Relaxed point defects in Ti7N8 (Fm-3m)

Each is one defect in a periodic cell, named by the atoms that it adds and removes. Nearby atoms may have rearranged, and its site needn't be the most stable one. Unless it was free, the lattice is the bulk crystal's, which may come from another functional.

One interstitial He atom (HeN8Ti7), relaxed in r2SCAN with the lattice free:
16
Lattice="4.2203 -4.2203 0.0002 -0.0003 -4.2208 4.221 -4.2208 -0.0003 -4.221" pbc="T T T"
Ti -2.041 -4.157 -2.113
Ti -4.151 -2.047 -2.114
N -2.041 -2.047 -2.114
N 0.069 -4.157 -2.03
Ti -2.041 -6.268 -0.003
N 0.069 -6.184 -0.003
He -4.153 -4.156 -0.001
N -1.958 -4.157 -0.003
Ti 0.069 -4.157 -0.003
N 2.097 -4.157 -0.003
N 0.07 -2.129 -0.003
Ti -2.041 -2.046 -0.003
N 0.07 -4.157 2.025
Ti 0.069 -6.267 2.108
N 2.18 -6.267 2.107
Ti -2.041 -4.157 2.107
